Relaxed structures from a DFT study of P substituting for Ni at the coincidence interface of NiAl(110) with Si-terminated 3C-SiC(111)

They can include metastable forms and reference structures, such as a clean host or a free molecule. Learned potentials proposed many of the starting structures, and made any amorphous part.

A periodic cell (Al60C56Ni59PSi56), relaxed in r2SCAN with the first 48 atoms held:
232
Lattice="0 8.0993 0 -14.3177 0 0 -0.8607 0.5559 22.5271" pbc="T T T"
Ni -14.124 4.299 0.047
Ni -2.781 4.528 0.047
Al -9.763 6.338 0.011
Al -7.002 6.496 0.005
Ni -11.021 0.296 0.065
Ni -5.818 0.423 0.099
Ni -11.247 4.211 0.06
Ni -5.642 4.622 0.052
Ni -8.423 0.362 0.175
Si -0.983 2.911 19.941
Si -4.018 3.498 19.939
Si -2.995 0.574 19.981
Si -6.059 1.154 20.046
Si -12.248 2.318 19.992
Si -7.07 4.089 19.998
Si -10.185 4.643 19.998
Si -13.252 5.197 19.985
Si -1.98 5.768 19.963
Si -5.034 6.35 19.972
Si -8.126 6.944 19.963
Si -11.228 7.547 19.997
Si -14.271 8.115 19.969
Si -9.154 1.729 20.083
C -5.705 2.917 20.533
C -12.92 6.954 20.512
C -13.958 1.771 20.632
C -2.678 2.324 20.575
C -11.867 4.051 20.627
C -14.94 4.632 20.563
C -3.672 5.217 20.558
C -6.752 5.821 20.614
C -9.829 6.373 20.64
C -1.64 7.537 20.566
C -7.776 0.564 20.729
C -10.888 1.192 20.685
C -8.787 3.513 20.653
C -4.682 8.102 20.661
Ni -14.864 0.825 22.399
Ni -3.714 1.017 22.411
Al -13.605 2.851 22.443
Al -10.721 2.905 22.385
Al -2.242 3.004 22.447
Ni -9.293 4.966 22.406
Al -13.447 6.874 22.447
Al -7.948 3.015 22.503
Al -5.167 3.062 22.468
Al -2.092 6.977 22.46
Al -5.022 7.127 22.519
Al -1.282 0.384 1.836
Al -12.691 0.337 1.91
Al -4.185 0.431 1.937
Ni -14.185 2.377 1.924
Ni -2.783 2.433 1.883
Ni -5.649 2.461 1.937
Ni -14.109 6.432 1.863
Ni -11.244 6.394 1.927
Ni -2.701 6.477 1.933
Ni -11.277 2.336 1.971
Ni -8.477 2.398 1.968
Al -12.708 4.385 1.976
Al -9.843 4.396 1.989
Al -1.288 4.432 1.956
Al -7.053 4.452 1.989
Al -4.184 4.472 1.99
Ni -8.43 6.47 2.033
Ni -5.605 6.514 2.021
Al -9.856 0.359 2.094
Al -7.044 0.416 2.102
Ni -14.179 0.412 3.878
Ni -2.713 0.383 3.891
Al -1.32 2.415 3.946
Al -1.256 6.48 3.936
Ni -11.328 0.428 4.037
Ni -5.579 0.385 4.01
Al -12.754 2.413 3.969
Al -9.868 2.428 4.035
Al -7.019 2.437 4.04
Al -4.167 2.428 3.986
Ni -14.171 4.433 3.964
Ni -11.311 4.431 3.99
Ni -8.449 4.459 4.011
Ni -5.6 4.472 3.991
Ni -2.722 4.464 3.982
Al -12.733 6.474 3.978
Al -9.907 6.464 4.048
Al -7.02 6.47 4.044
Al -4.141 6.483 3.984
Ni -8.451 0.389 4.099
Al -1.291 0.412 5.932
Al -12.783 0.419 5.997
Al -9.907 0.424 6.048
Al -4.131 0.412 5.97
Ni -14.208 2.441 5.98
Ni -11.342 2.47 6.026
Ni -2.738 2.457 6.035
Al -4.171 4.448 5.991
Al -12.771 4.477 5.994
Al -9.884 4.465 6.035
Al -1.283 4.46 5.97
Ni -14.196 6.483 6.005
Ni -8.437 6.493 6.04
Ni -5.575 6.477 6.025
Ni -2.701 6.467 5.982
Al -6.986 0.414 6.053
Ni -8.434 2.408 6.086
Ni -5.567 2.426 6.082
Al -7.026 4.446 6.06
Ni -11.361 6.51 6.104
Ni -2.712 0.345 7.935
Ni -2.714 4.492 7.945
Ni -8.439 0.424 8.024
Ni -5.521 0.365 8.028
Ni -14.22 0.457 8.003
Ni -11.336 0.499 8.039
Al -1.359 2.439 8.028
Al -12.835 2.457 8.007
Ni -11.385 4.406 8.009
Ni -14.22 4.48 8.036
Al -9.898 6.505 8.017
Al -4.111 6.465 8.003
Al -1.272 6.498 8.046
Al -6.977 2.45 8.136
Al -4.125 2.414 8.133
Al -9.88 2.487 8.072
Ni -8.493 4.503 8.122
Ni -5.558 4.467 8.057
Al -12.791 6.518 8.092
Al -7.008 6.493 8.067
Al -6.955 0.386 10.039
Al -4.104 0.366 10.022
Al -1.377 0.436 9.986
Al -12.857 0.486 9.995
Al -9.778 0.688 10.012
Ni -14.376 2.505 10.037
Ni -11.544 2.479 10.043
Al -4.126 4.42 10.012
Al -1.383 4.438 10.003
Al -12.842 4.523 10.025
Al -7.01 4.576 10.045
Ni -5.436 6.457 10.012
Al -9.951 4.483 10.063
Ni -2.66 6.401 10.061
Ni -8.526 6.67 10.069
Ni -8.364 2.503 10.201
Ni -5.523 2.343 10.284
Ni -14.285 6.616 10.267
P -11.053 6.793 10.386
Ni -2.772 2.342 10.836
Si -12.19 2.276 12.324
Si -2.045 5.786 12.329
Si -5.114 6.335 12.317
Si -6.074 1.147 12.43
Si -9.105 1.717 12.418
Si -0.929 2.85 12.353
Si -13.271 5.193 12.431
Si -8.155 6.882 12.38
Si -14.247 7.982 12.399
Si -3.017 0.536 12.464
Si -4.094 3.43 12.479
Si -7.151 3.989 12.481
Si -10.184 4.581 12.517
Si -11.181 7.426 12.596
C -10.833 1.111 13.039
C -13.901 1.669 12.995
C -2.668 2.296 13.041
C -0.663 4.606 13.014
C -3.734 5.192 13.021
C -4.725 8.065 13.042
C -7.775 0.534 13.06
C -5.771 2.865 13.12
C -8.828 3.43 13.145
C -11.9 4.008 13.077
C -6.785 5.753 13.063
C -12.887 6.896 13.129
C -1.651 7.491 13.057
C -9.814 6.316 13.158
Si -13.923 1.702 14.915
Si -2.678 2.298 14.947
Si -0.649 4.604 14.919
Si -3.717 5.191 14.925
Si -1.656 7.495 14.947
Si -4.726 8.071 14.941
Si -7.784 0.549 14.96
Si -10.85 1.132 14.961
Si -5.758 2.868 15.001
Si -8.818 3.439 15.016
Si -11.892 4.019 14.967
Si -6.772 5.763 14.953
Si -9.822 6.333 15.018
Si -12.901 6.908 14.999
C -1.312 1.143 15.545
C -13.599 3.446 15.55
C -2.344 4.041 15.541
C -12.555 0.564 15.576
C -4.379 1.714 15.571
C -7.452 2.285 15.624
C -10.523 2.867 15.611
C -5.406 4.619 15.578
C -8.46 5.186 15.616
C -11.532 5.759 15.61
C -14.61 6.342 15.568
C -3.358 6.926 15.557
C -6.421 7.504 15.578
C -9.484 8.091 15.603
Si -1.319 1.151 17.443
Si -13.596 3.464 17.448
Si -2.338 4.051 17.435
Si -12.567 0.574 17.47
Si -4.381 1.723 17.471
Si -7.445 2.297 17.519
Si -10.519 2.878 17.507
Si -5.399 4.625 17.466
Si -8.461 5.192 17.493
Si -11.54 5.769 17.492
Si -14.607 6.352 17.463
Si -3.354 6.936 17.454
Si -6.417 7.517 17.471
Si -9.491 8.104 17.493
C -4.028 3.474 18.05
C -3.016 0.578 18.079
C -6.081 1.142 18.127
C -12.231 2.314 18.103
C -0.978 2.893 18.053
C -7.097 4.052 18.105
C -10.164 4.623 18.113
C -13.239 5.194 18.078
C -1.988 5.788 18.061
C -5.053 6.373 18.081
C -8.123 6.949 18.095
C -11.187 7.526 18.105
C -14.271 8.112 18.069
C -9.15 1.732 18.166

A periodic cell (Al60C56Ni59PSi56), relaxed in r2SCAN with the first 48 atoms held:
232
Lattice="0 8.0993 0 -14.3177 0 0 -0.8607 0.5559 22.5271" pbc="T T T"
Ni -14.124 4.299 0.047
Ni -2.781 4.528 0.047
Al -9.763 6.338 0.011
Al -7.002 6.496 0.005
Ni -11.021 0.296 0.065
Ni -5.818 0.423 0.099
Ni -11.247 4.211 0.06
Ni -5.642 4.622 0.052
Ni -8.423 0.362 0.175
Si -0.983 2.911 19.941
Si -4.018 3.498 19.939
Si -2.995 0.574 19.981
Si -6.059 1.154 20.046
Si -12.248 2.318 19.992
Si -7.07 4.089 19.998
Si -10.185 4.643 19.998
Si -13.252 5.197 19.985
Si -1.98 5.768 19.963
Si -5.034 6.35 19.972
Si -8.126 6.944 19.963
Si -11.228 7.547 19.997
Si -14.271 8.115 19.969
Si -9.154 1.729 20.083
C -5.705 2.917 20.533
C -12.92 6.954 20.512
C -13.958 1.771 20.632
C -2.678 2.324 20.575
C -11.867 4.051 20.627
C -14.94 4.632 20.563
C -3.672 5.217 20.558
C -6.752 5.821 20.614
C -9.829 6.373 20.64
C -1.64 7.537 20.566
C -7.776 0.564 20.729
C -10.888 1.192 20.685
C -8.787 3.513 20.653
C -4.682 8.102 20.661
Ni -14.864 0.825 22.399
Ni -3.714 1.017 22.411
Al -13.605 2.851 22.443
Al -10.721 2.905 22.385
Al -2.242 3.004 22.447
Ni -9.293 4.966 22.406
Al -13.447 6.874 22.447
Al -7.948 3.015 22.503
Al -5.167 3.062 22.468
Al -2.092 6.977 22.46
Al -5.022 7.127 22.519
Al -1.286 0.415 1.837
Al -12.706 0.374 1.909
Al -4.195 0.469 1.93
Ni -14.186 2.399 1.929
Ni -5.661 2.5 1.925
Ni -2.784 2.472 1.882
Ni -11.256 6.444 1.932
Ni -14.107 6.461 1.851
Ni -2.707 6.511 1.927
Ni -11.295 2.373 1.97
Ni -8.497 2.44 1.954
Al -12.718 4.425 1.978
Al -9.86 4.439 1.984
Al -7.07 4.494 1.984
Al -4.197 4.516 1.982
Al -1.281 4.472 1.952
Ni -8.443 6.512 2.029
Ni -5.624 6.55 2.017
Al -9.865 0.408 2.081
Al -7.057 0.464 2.095
Ni -14.187 0.494 3.905
Ni -2.728 0.495 3.883
Al -1.311 2.517 3.939
Ni -2.734 4.539 3.944
Al -1.288 6.578 3.93
Ni -11.339 0.513 4.006
Ni -5.603 0.476 3.997
Al -12.768 2.517 3.987
Al -9.895 2.525 4.031
Al -7.051 2.534 4.018
Al -4.206 2.524 3.956
Ni -14.182 4.549 3.986
Ni -11.321 4.526 3.99
Ni -8.489 4.558 3.999
Ni -5.631 4.58 3.983
Al -12.743 6.564 3.962
Al -9.919 6.559 4.042
Al -7.059 6.575 4.043
Al -4.152 6.585 3.971
Ni -8.492 0.495 4.081
Al -4.167 0.573 5.949
Al -1.341 0.578 5.921
Ni -2.77 2.612 5.944
Al -4.191 4.614 5.944
Al -1.33 4.635 5.948
Al -12.782 0.579 5.971
Al -7.036 0.567 6.017
Ni -14.219 2.616 6.029
Ni -11.343 2.593 6.04
Ni -5.633 2.597 6.05
Al -12.76 4.632 6.005
Al -7.077 4.603 6.015
Ni -5.605 6.641 6.009
Ni -2.752 6.644 6
Ni -14.2 6.675 5.978
Al -9.925 0.572 6.057
Ni -8.478 2.572 6.076
Al -9.93 4.612 6.061
Ni -11.36 6.673 6.063
Ni -8.506 6.652 6.066
Ni -14.236 0.611 7.892
Ni -5.604 4.722 7.942
Ni -2.793 4.671 7.926
Ni -14.253 4.751 7.932
Ni -5.585 0.533 7.962
Ni -8.442 0.593 8.034
Ni -11.387 0.657 8.023
Ni -2.781 0.675 7.966
Al -4.248 2.65 8.013
Al -12.833 2.655 8.044
Al -1.377 2.675 7.974
Al -7.034 6.674 8.027
Al -4.137 6.708 8.038
Al -1.348 6.743 8.006
Al -9.904 2.641 8.101
Al -7.013 2.631 8.132
Ni -11.432 4.645 8.13
Ni -8.481 4.653 8.081
Al -12.81 6.718 8.084
Al -9.939 6.679 8.085
Al -1.407 0.643 9.918
Al -1.488 4.918 9.922
Al -9.893 0.611 10.046
Al -6.998 0.622 10.034
Al -12.794 0.69 10.031
Al -4.254 0.716 10.023
Ni -11.426 2.618 10.05
Ni -2.967 2.802 10
Al -12.893 4.689 10.05
Al -7.041 4.7 10.005
Al -4.285 4.724 9.986
Ni -8.391 6.742 10.028
Ni -5.542 6.697 10.025
Al -9.935 4.717 10.066
Ni -11.34 6.832 10.095
Ni -8.494 2.563 10.175
Ni -14.25 6.907 10.17
Ni -2.809 6.84 10.303
P -0.677 2.8 10.463
Ni -5.706 2.694 10.844
Si -5.088 6.295 12.326
Si -8.151 6.844 12.345
Si -2.987 0.425 12.43
Si -9.109 1.683 12.413
Si -12.14 2.246 12.359
Si -3.975 3.358 12.402
Si -2.014 5.742 12.413
Si -11.178 7.4 12.391
Si -14.227 7.961 12.423
Si -6.059 1.051 12.505
Si -7.113 3.944 12.49
Si -10.168 4.563 12.505
Si -13.228 5.134 12.481
Si -0.919 2.793 12.629
C -10.812 1.069 13.046
C -3.71 5.126 13.02
C -6.765 5.709 13.041
C -7.77 0.49 13.058
C -13.851 1.628 13.073
C -2.647 2.196 13.073
C -5.707 2.811 13.077
C -8.798 3.397 13.123
C -11.859 3.973 13.11
C -0.632 4.575 13.092
C -9.811 6.302 13.113
C -12.866 6.862 13.114
C -1.609 7.44 13.108
C -4.698 8.004 13.076
Si -10.829 1.095 14.95
Si -3.7 5.147 14.929
Si -6.762 5.729 14.942
Si -7.776 0.516 14.96
Si -13.88 1.66 14.966
Si -2.67 2.241 14.973
Si -5.728 2.834 14.985
Si -8.799 3.411 15.003
Si -11.861 3.99 14.987
Si -0.62 4.588 14.977
Si -9.814 6.316 14.979
Si -12.873 6.883 14.985
Si -1.627 7.46 14.98
Si -4.708 8.029 14.964
C -12.523 0.527 15.599
C -1.288 1.11 15.574
C -4.372 1.677 15.586
C -7.427 2.259 15.605
C -10.497 2.834 15.613
C -13.57 3.418 15.579
C -2.329 4.002 15.555
C -5.394 4.585 15.568
C -8.451 5.163 15.598
C -11.51 5.737 15.608
C -14.579 6.321 15.601
C -3.34 6.886 15.568
C -6.41 7.469 15.578
C -9.468 8.062 15.602
Si -2.33 4.032 17.444
Si -12.548 0.552 17.481
Si -1.306 1.133 17.459
Si -4.378 1.704 17.481
Si -7.433 2.282 17.511
Si -10.502 2.86 17.507
Si -13.578 3.447 17.465
Si -5.394 4.606 17.463
Si -8.456 5.178 17.481
Si -11.524 5.755 17.489
Si -14.589 6.339 17.48
Si -3.344 6.914 17.46
Si -6.412 7.496 17.471
Si -9.481 8.085 17.49
C -3.009 0.561 18.083
C -6.076 1.125 18.128
C -12.216 2.297 18.11
C -0.968 2.879 18.061
C -4.023 3.458 18.053
C -7.092 4.038 18.1
C -10.153 4.609 18.112
C -13.223 5.181 18.087
C -1.977 5.772 18.067
C -5.047 6.355 18.08
C -8.115 6.932 18.095
C -11.173 7.51 18.113
C -14.257 8.1 18.082
C -9.137 1.716 18.164

A periodic cell (Al60C56Ni59PSi56), relaxed in r2SCAN with the first 48 atoms held:
232
Lattice="0 8.0993 0 -14.3177 0 0 -0.8607 0.5559 22.5271" pbc="T T T"
Ni -14.124 4.299 0.047
Ni -2.781 4.528 0.047
Al -9.763 6.338 0.011
Al -7.002 6.496 0.005
Ni -11.021 0.296 0.065
Ni -5.818 0.423 0.099
Ni -11.247 4.211 0.06
Ni -5.642 4.622 0.052
Ni -8.423 0.362 0.175
Si -0.983 2.911 19.941
Si -4.018 3.498 19.939
Si -2.995 0.574 19.981
Si -6.059 1.154 20.046
Si -12.248 2.318 19.992
Si -7.07 4.089 19.998
Si -10.185 4.643 19.998
Si -13.252 5.197 19.985
Si -1.98 5.768 19.963
Si -5.034 6.35 19.972
Si -8.126 6.944 19.963
Si -11.228 7.547 19.997
Si -14.271 8.115 19.969
Si -9.154 1.729 20.083
C -5.705 2.917 20.533
C -12.92 6.954 20.512
C -13.958 1.771 20.632
C -2.678 2.324 20.575
C -11.867 4.051 20.627
C -14.94 4.632 20.563
C -3.672 5.217 20.558
C -6.752 5.821 20.614
C -9.829 6.373 20.64
C -1.64 7.537 20.566
C -7.776 0.564 20.729
C -10.888 1.192 20.685
C -8.787 3.513 20.653
C -4.682 8.102 20.661
Ni -14.864 0.825 22.399
Ni -3.714 1.017 22.411
Al -13.605 2.851 22.443
Al -10.721 2.905 22.385
Al -2.242 3.004 22.447
Ni -9.293 4.966 22.406
Al -13.447 6.874 22.447
Al -7.948 3.015 22.503
Al -5.167 3.062 22.468
Al -2.092 6.977 22.46
Al -5.022 7.127 22.519
Al -1.294 0.35 1.84
Al -12.699 0.3 1.899
Ni -14.193 2.34 1.922
Ni -5.648 2.438 1.94
Ni -2.787 2.4 1.885
Ni -14.115 6.396 1.861
Ni -11.245 6.369 1.93
Ni -2.706 6.442 1.941
Al -4.192 0.395 1.955
Ni -11.275 2.298 1.962
Ni -8.464 2.353 1.976
Al -12.71 4.346 1.976
Al -9.84 4.356 1.984
Al -7.052 4.414 1.99
Al -4.18 4.434 1.985
Al -1.29 4.394 1.955
Ni -8.417 6.426 2.027
Ni -5.6 6.475 2.032
Al -9.84 0.311 2.088
Al -7.026 0.366 2.119
Ni -14.188 0.32 3.874
Ni -2.718 0.294 3.912
Al -1.322 2.324 3.944
Al -1.264 6.39 3.947
Ni -11.335 0.318 3.988
Al -12.76 2.32 3.962
Al -9.883 2.329 4.013
Al -7.001 2.334 4.047
Al -4.164 2.324 4.001
Ni -14.177 4.343 3.97
Ni -11.312 4.33 3.985
Ni -8.451 4.347 4.011
Ni -5.589 4.359 3.978
Ni -2.723 4.37 3.973
Al -12.738 6.375 3.964
Al -9.891 6.363 4.036
Al -4.137 6.39 3.998
Ni -8.438 0.302 4.112
Ni -5.57 0.268 4.085
Al -7.027 6.37 4.062
Al -1.293 0.277 5.949
Al -12.792 0.274 5.962
Al -9.932 0.267 6.023
Ni -14.214 2.315 5.983
Ni -11.348 2.301 6.005
Ni -8.48 2.279 6.022
Ni -2.703 2.301 6.038
Al -12.757 4.329 5.989
Al -9.891 4.327 6.041
Al -7.029 4.32 6.037
Al -4.138 4.308 5.992
Al -1.301 4.324 5.973
Ni -14.181 6.33 6.003
Ni -5.559 6.304 6.026
Ni -2.707 6.345 5.998
Al -6.973 0.26 6.101
Al -4.141 0.276 6.061
Ni -5.549 2.286 6.111
Ni -11.352 6.349 6.057
Ni -8.472 6.368 6.083
Ni -8.496 0.232 7.987
Ni -2.67 0.209 8.021
Ni -14.203 0.287 7.977
Ni -11.386 0.294 7.988
Al -12.824 2.287 7.997
Al -9.932 2.261 8.041
Al -7.065 2.301 7.998
Ni -14.218 4.291 7.976
Ni -11.373 4.272 8.035
Ni -2.707 4.325 8.008
Ni -5.525 4.358 8.003
Al -1.234 6.332 8.03
Al -4.109 6.351 8.028
Al -4.09 2.276 8.109
Al -1.324 2.272 8.1
Ni -8.46 4.274 8.121
Al -12.774 6.337 8.085
Al -9.945 6.304 8.096
Al -7.024 6.292 8.069
Ni -5.606 0.32 8.302
Al -12.79 0.251 9.994
Ni -8.509 2.039 10.042
Ni -11.523 2.266 10.012
Al -9.96 4.167 10.035
Al -12.782 4.31 9.998
Al -1.262 4.296 10.023
Ni -2.555 6.235 10.031
Ni -5.407 6.273 10.038
Al -9.989 8.312 10.011
Al -1.224 8.307 10.037
Ni -14.244 2.324 10.116
Al -6.978 4.27 10.058
Al -4.089 4.259 10.054
Al -7.267 7.935 10.094
Al -3.974 8.258 10.079
Ni -8.642 6.18 10.177
Ni -11.375 6.403 10.213
P -6.088 1.813 10.292
Ni -14.094 6.314 10.269
Ni -2.551 2.213 10.549
Si -9.123 1.752 12.347
Si -12.195 2.304 12.312
Si -2.05 5.812 12.334
Si -5.109 6.35 12.344
Si -0.957 2.857 12.389
Si -13.288 5.247 12.406
Si -8.155 6.883 12.434
Si -11.198 7.446 12.417
Si -14.256 8.04 12.433
Si -3.003 0.611 12.457
Si -4.029 3.475 12.468
Si -7.121 4.072 12.5
Si -10.181 4.649 12.47
Si -6.086 1.186 12.55
C -10.836 1.137 12.999
C -13.899 1.712 13.015
C -11.907 4.052 13.031
C -0.668 4.63 13.013
C -4.721 8.106 13.035
C -7.785 0.571 13.051
C -2.66 2.331 13.101
C -5.736 2.914 13.118
C -8.82 3.471 13.095
C -3.719 5.233 13.057
C -6.771 5.802 13.119
C -9.837 6.364 13.137
C -12.893 6.939 13.113
C -1.659 7.526 13.053
Si -10.852 1.154 14.923
Si -13.918 1.729 14.927
Si -11.894 4.046 14.94
Si -0.648 4.627 14.921
Si -3.707 5.219 14.942
Si -1.655 7.521 14.948
Si -7.794 0.579 14.964
Si -2.672 2.321 14.981
Si -5.745 2.907 15.001
Si -8.821 3.469 14.979
Si -6.769 5.796 14.981
Si -9.835 6.365 14.999
Si -12.898 6.938 14.982
Si -4.722 8.101 14.956
C -13.594 3.473 15.548
C -12.55 0.588 15.57
C -1.305 1.162 15.561
C -4.379 1.74 15.587
C -7.451 2.318 15.607
C -10.524 2.891 15.583
C -2.338 4.068 15.561
C -5.4 4.649 15.594
C -8.468 5.213 15.606
C -11.536 5.782 15.597
C -14.607 6.366 15.564
C -3.356 6.956 15.567
C -6.422 7.539 15.589
C -9.49 8.117 15.593
Si -13.591 3.479 17.446
Si -2.334 4.067 17.444
Si -12.562 0.587 17.464
Si -1.314 1.163 17.45
Si -4.383 1.738 17.48
Si -7.448 2.317 17.51
Si -10.519 2.893 17.49
Si -5.398 4.641 17.474
Si -8.467 5.206 17.484
Si -11.54 5.782 17.483
Si -14.604 6.367 17.46
Si -3.352 6.954 17.46
Si -6.418 7.537 17.477
Si -9.494 8.119 17.486
C -3.014 0.592 18.085
C -6.084 1.159 18.13
C -12.228 2.325 18.1
C -0.974 2.906 18.056
C -4.027 3.488 18.056
C -7.1 4.067 18.104
C -10.166 4.635 18.109
C -13.237 5.207 18.077
C -1.986 5.804 18.065
C -5.054 6.389 18.086
C -8.125 6.962 18.093
C -11.187 7.537 18.102
C -14.266 8.123 18.072
C -9.152 1.746 18.159

A periodic cell (Al60C56Ni59PSi56), relaxed in r2SCAN with the first 48 atoms held:
232
Lattice="0 8.0993 0 -14.3177 0 0 -0.8607 0.5559 22.5271" pbc="T T T"
Ni -14.124 4.299 0.047
Ni -2.781 4.528 0.047
Al -9.763 6.338 0.011
Al -7.002 6.496 0.005
Ni -11.021 0.296 0.065
Ni -5.818 0.423 0.099
Ni -11.247 4.211 0.06
Ni -5.642 4.622 0.052
Ni -8.423 0.362 0.175
Si -0.983 2.911 19.941
Si -4.018 3.498 19.939
Si -2.995 0.574 19.981
Si -6.059 1.154 20.046
Si -12.248 2.318 19.992
Si -7.07 4.089 19.998
Si -10.185 4.643 19.998
Si -13.252 5.197 19.985
Si -1.98 5.768 19.963
Si -5.034 6.35 19.972
Si -8.126 6.944 19.963
Si -11.228 7.547 19.997
Si -14.271 8.115 19.969
Si -9.154 1.729 20.083
C -5.705 2.917 20.533
C -12.92 6.954 20.512
C -13.958 1.771 20.632
C -2.678 2.324 20.575
C -11.867 4.051 20.627
C -14.94 4.632 20.563
C -3.672 5.217 20.558
C -6.752 5.821 20.614
C -9.829 6.373 20.64
C -1.64 7.537 20.566
C -7.776 0.564 20.729
C -10.888 1.192 20.685
C -8.787 3.513 20.653
C -4.682 8.102 20.661
Ni -14.864 0.825 22.399
Ni -3.714 1.017 22.411
Al -13.605 2.851 22.443
Al -10.721 2.905 22.385
Al -2.242 3.004 22.447
Ni -9.293 4.966 22.406
Al -13.447 6.874 22.447
Al -7.948 3.015 22.503
Al -5.167 3.062 22.468
Al -2.092 6.977 22.46
Al -5.022 7.127 22.519
Al -1.274 0.367 1.832
Al -12.691 0.323 1.902
Al -4.201 0.416 1.921
Ni -14.179 2.363 1.945
Ni -5.65 2.447 1.939
Ni -2.78 2.411 1.888
Ni -14.104 6.416 1.858
Ni -11.237 6.391 1.928
Ni -2.706 6.461 1.926
Ni -11.27 2.315 1.974
Ni -8.47 2.377 1.977
Al -12.698 4.363 1.978
Al -9.844 4.377 1.995
Al -7.049 4.432 1.995
Al -4.179 4.449 1.993
Al -1.287 4.408 1.954
Ni -8.419 6.446 2.031
Ni -5.601 6.492 2.027
Al -9.835 0.336 2.083
Al -7.037 0.39 2.108
Ni -2.748 0.333 3.822
Ni -14.155 0.35 3.885
Al -1.26 6.416 3.921
Ni -5.567 0.334 4.023
Ni -11.299 0.36 3.98
Al -12.756 2.36 4.002
Al -9.866 2.378 4.046
Al -7.008 2.389 4.049
Al -4.155 2.379 4.003
Al -1.304 2.37 3.961
Ni -14.157 4.396 3.96
Ni -11.314 4.368 4.014
Ni -8.445 4.4 4.017
Ni -5.591 4.42 3.997
Ni -2.712 4.4 3.988
Al -12.718 6.412 3.961
Al -9.887 6.404 4.049
Al -4.133 6.429 3.996
Ni -8.44 0.345 4.102
Al -7.018 6.42 4.062
Al -1.362 0.312 5.773
Al -12.716 0.331 5.948
Al -9.88 0.347 6.043
Al -4.114 0.349 5.998
Al -12.75 4.375 6.014
Al -4.157 4.38 6.001
Al -1.274 4.373 5.976
Ni -14.166 6.373 5.979
Ni -5.553 6.42 6.041
Ni -2.684 6.392 6.006
Al -6.98 0.35 6.061
Ni -14.244 2.296 6.12
Ni -5.555 2.35 6.089
Ni -11.33 2.354 6.054
Ni -8.43 2.353 6.091
Ni -2.7 2.382 6.088
Al -9.88 4.401 6.058
Al -7.009 4.386 6.062
Ni -11.352 6.434 6.087
Ni -8.449 6.435 6.082
Ni -2.54 0.301 7.932
P -14.392 0.472 7.877
Ni -5.537 0.312 8.046
Ni -11.25 0.41 8.027
Ni -8.43 0.365 8.04
Al -12.749 2.433 8.045
Ni -14.195 4.397 8.026
Ni -2.746 4.454 7.977
Al -4.095 6.444 8.02
Al -4.129 2.338 8.127
Al -9.88 2.407 8.095
Al -6.973 2.373 8.146
Ni -11.326 4.422 8.084
Ni -8.441 4.401 8.12
Ni -5.538 4.395 8.074
Al -1.257 6.349 8.052
Al -12.754 6.45 8.094
Al -9.884 6.442 8.104
Al -6.983 6.415 8.072
Al -1.434 2.501 8.211
Al -4.055 0.304 10.011
Al -12.787 0.4 9.976
Ni -11.502 2.397 10.044
Al -4.099 4.374 10.024
Al -12.757 4.467 10.047
Ni -5.437 6.411 10.022
Al -6.964 0.333 10.064
Al -1.318 0.338 10.114
Al -9.867 0.375 10.063
Ni -8.535 2.318 10.12
Al -6.991 4.43 10.066
Al -1.304 4.425 10.074
Al -9.909 4.456 10.075
Ni -2.606 6.356 10.054
Ni -8.384 6.524 10.069
Ni -11.35 6.618 10.133
Ni -5.489 2.256 10.245
Ni -14.281 2.488 10.178
Ni -14.125 6.472 10.357
Ni -2.692 2.305 10.808
Si -12.195 2.308 12.327
Si -2.06 5.794 12.348
Si -5.127 6.345 12.332
Si -6.083 1.167 12.427
Si -9.132 1.74 12.388
Si -0.941 2.87 12.402
Si -13.297 5.24 12.441
Si -8.163 6.893 12.381
Si -11.193 7.443 12.405
Si -3.03 0.555 12.48
Si -4.094 3.438 12.477
Si -7.149 4.031 12.497
Si -10.197 4.627 12.499
Si -14.257 8.011 12.456
C -7.789 0.556 13.045
C -10.848 1.13 13.017
C -13.906 1.691 13.012
C -0.677 4.626 13.042
C -3.743 5.202 13.031
C -4.734 8.08 13.045
C -2.678 2.31 13.06
C -5.774 2.883 13.12
C -8.837 3.454 13.123
C -11.92 4.046 13.059
C -6.789 5.782 13.088
C -9.837 6.353 13.126
C -12.888 6.934 13.126
C -1.662 7.507 13.063
Si -7.795 0.567 14.95
Si -10.858 1.145 14.933
Si -13.923 1.718 14.933
Si -0.657 4.62 14.938
Si -3.725 5.201 14.934
Si -4.735 8.084 14.946
Si -2.687 2.309 14.964
Si -5.765 2.882 15
Si -8.828 3.457 14.998
Si -11.9 4.041 14.956
Si -6.781 5.782 14.963
Si -9.837 6.359 14.987
Si -12.899 6.933 14.993
Si -1.661 7.508 14.96
C -12.557 0.582 15.579
C -1.316 1.156 15.553
C -4.387 1.725 15.578
C -7.461 2.301 15.617
C -10.533 2.883 15.596
C -13.602 3.463 15.556
C -2.351 4.053 15.553
C -5.413 4.632 15.584
C -8.474 5.205 15.606
C -11.538 5.777 15.601
C -14.611 6.359 15.573
C -3.364 6.938 15.561
C -6.429 7.523 15.582
C -9.494 8.108 15.593
Si -1.322 1.159 17.449
Si -2.343 4.059 17.442
Si -12.566 0.583 17.47
Si -4.387 1.73 17.475
Si -7.452 2.307 17.514
Si -10.523 2.888 17.497
Si -13.596 3.473 17.452
Si -5.405 4.633 17.468
Si -8.47 5.202 17.484
Si -11.541 5.779 17.485
Si -14.608 6.362 17.466
Si -3.358 6.943 17.457
Si -6.423 7.528 17.471
Si -9.496 8.113 17.484
C -3.019 0.585 18.081
C -6.086 1.151 18.129
C -12.232 2.321 18.104
C -0.98 2.901 18.055
C -4.033 3.48 18.054
C -7.104 4.061 18.104
C -10.168 4.631 18.11
C -13.24 5.202 18.079
C -1.99 5.796 18.063
C -5.058 6.381 18.083
C -8.128 6.957 18.093
C -11.19 7.533 18.104
C -14.272 8.12 18.072
C -9.155 1.74 18.162
